Relaxed structures: In0.75Al0.25As0.3125P0.125Sb0.5625/Cd0.75Mg0.25Te on MgSe0.1875Te0.8125(110)

Each layer is strained to the substrate's lattice, and an alloy is one quasirandom cell.

Bulk Cd0.75Mg0.25Te, strained in its (110) plane (12 Cd, 4 Mg and 16 Te atoms), relaxed in r2SCAN+rVV10:
32
Lattice="8.9873 0 0 0 12.71 0 0 0 9.4224" pbc="T T T"
Cd 0.003 0.03 1.177
Cd 4.488 0.037 1.169
Te 2.242 4.734 1.167
Te 6.733 4.735 1.168
Cd 4.488 6.407 1.171
Cd 8.98 6.407 1.168
Te 2.247 11.061 1.182
Te 6.738 11.076 1.174
Te 4.493 1.542 3.546
Te 0.002 1.562 3.534
Cd 2.253 3.226 3.538
Cd 6.735 3.226 3.543
Cd 6.739 9.552 3.535
Te 4.493 7.876 3.568
Te 8.986 7.879 3.567
Cd 2.245 9.553 3.557
Cd 0.001 0.015 5.882
Mg 4.469 0.024 5.865
Te 2.268 4.782 5.887
Te 6.763 4.785 5.893
Mg 0.025 6.382 5.914
Mg 4.519 6.38 5.912
Te 2.269 11.078 5.928
Te 6.699 11.113 5.878
Te 4.491 1.526 8.203
Te -0.001 1.555 8.238
Cd 2.255 3.212 8.226
Cd 6.729 3.21 8.228
Te 0.031 7.927 8.221
Te 4.457 7.919 8.222
Cd 6.735 9.557 8.227
Mg 2.246 9.573 8.27

A superlattice of the two layers (8 Al, 10 As, 24 Cd, 24 In, 8 Mg, 4 P, 18 Sb and 32 Te atoms), relaxed in r2SCAN:
128
Lattice="8.9873 0 0 0 12.71 0 0 0 36.148" pbc="T T T"
Sb 6.748 11.187 0.929
P 2.232 4.772 1.028
As 2.195 11.214 0.961
As 6.759 4.708 1.149
In 4.453 6.116 1.117
In 4.387 12.684 1.129
In 0.059 0.057 1.181
In 0.04 6.142 1.177
In 2.133 3.322 3.143
In 2.209 9.719 3.132
Sb 4.572 1.822 3.247
As 8.9 1.802 3.192
Al 6.87 3.28 3.161
Sb 4.457 8.015 3.162
In 6.761 9.594 3.196
Sb 0.023 7.932 3.362
In 8.924 0.317 5.436
In 4.538 6.351 5.406
Sb 2.206 11.338 5.44
Sb 6.878 4.739 5.477
Sb 2.107 4.94 5.465
Sb 6.796 11.149 5.543
In 4.561 0.186 5.566
Al 8.936 6.529 5.647
As 8.9 1.817 7.64
P 8.909 7.966 7.583
Sb 4.576 8.054 7.622
Al 6.94 9.412 7.599
In 2.087 9.546 7.63
As 4.588 1.823 7.655
In 2.24 3.223 7.679
Al 6.76 3.171 7.701
In 4.451 0.048 9.643
In 0.001 6.276 9.621
Sb 6.789 11.127 9.636
In 0.027 0.155 9.716
As 6.775 4.666 9.699
P 2.208 4.828 9.687
In 4.478 6.152 9.71
As 2.193 11.275 9.676
As 8.905 1.804 11.822
Al 6.874 3.266 11.764
In 2.128 3.35 11.799
In 2.225 9.689 11.809
Sb 4.569 1.803 11.878
Sb 4.45 7.942 11.88
In 6.742 9.541 11.93
Sb 0.026 7.895 11.96
In 8.921 0.319 14.051
Sb 6.877 4.737 14.066
Sb 2.106 4.936 14.15
Sb 2.206 11.353 14.086
In 4.557 0.195 14.216
In 4.543 6.337 14.168
Sb 6.79 11.181 14.209
Al 8.923 6.524 14.271
In 2.102 9.435 16.149
In 2.236 3.07 16.235
Al 6.764 3.091 16.211
P 8.874 8.02 16.154
Al 6.92 9.445 16.237
As 8.874 1.744 16.28
As 4.617 1.779 16.324
Sb 4.602 8.071 16.342
Cd 8.948 6.499 18.212
Cd 4.552 0.048 18.293
Cd 8.967 0.095 18.309
Te 6.783 4.623 18.4
Te 6.799 10.959 18.428
Te 2.197 4.738 18.542
Cd 4.52 6.346 18.491
Te 2.236 11.083 18.491
Te 0.004 1.446 20.811
Te 4.499 1.42 20.805
Cd 6.742 3.112 20.825
Te 0.01 7.773 20.769
Cd 2.246 9.479 20.835
Cd 6.756 9.453 20.836
Cd 2.252 3.116 20.862
Te 4.497 7.794 20.915
Mg 0.007 6.301 23.137
Te 2.25 4.701 23.188
Te 6.747 4.705 23.156
Mg 4.496 6.291 23.232
Te 2.285 10.994 23.217
Te 6.709 11.035 23.157
Cd 0.016 12.641 23.181
Mg 4.483 12.659 23.156
Te 0.001 1.48 25.531
Te 4.496 1.454 25.487
Cd 2.255 3.136 25.531
Cd 6.736 3.144 25.514
Te 0.033 7.821 25.471
Te 4.456 7.834 25.526
Mg 2.24 9.475 25.543
Cd 6.743 9.464 25.5
Te 2.245 4.646 27.901
Te 6.741 4.645 27.901
Cd 4.493 6.315 27.891
Cd 8.986 6.326 27.869
Te 2.246 10.973 27.879
Te 6.742 11.005 27.854
Cd 0.01 12.667 27.899
Cd 4.485 12.669 27.879
Cd 6.743 9.49 30.214
Te 4.496 1.447 30.273
Te 8.985 1.468 30.273
Cd 2.253 3.13 30.274
Cd 6.735 3.147 30.3
Te 4.497 7.816 30.267
Te 8.984 7.809 30.272
Cd 2.243 9.488 30.275
Te 2.246 4.71 32.601
Mg 0.002 6.295 32.602
Mg 4.49 6.294 32.573
Te 6.703 11.017 32.575
Cd 0.012 12.63 32.629
Mg 4.477 12.654 32.602
Te 6.738 4.704 32.659
Te 2.283 10.978 32.676
Te 0.029 1.589 34.923
Te 4.457 1.554 34.883
Te 4.424 7.792 34.921
Cd 6.733 9.445 34.931
Te 0.054 7.798 34.966
Cd 6.727 3.239 35.117
Cd 2.253 3.332 35.089
Mg 2.234 9.56 35.081
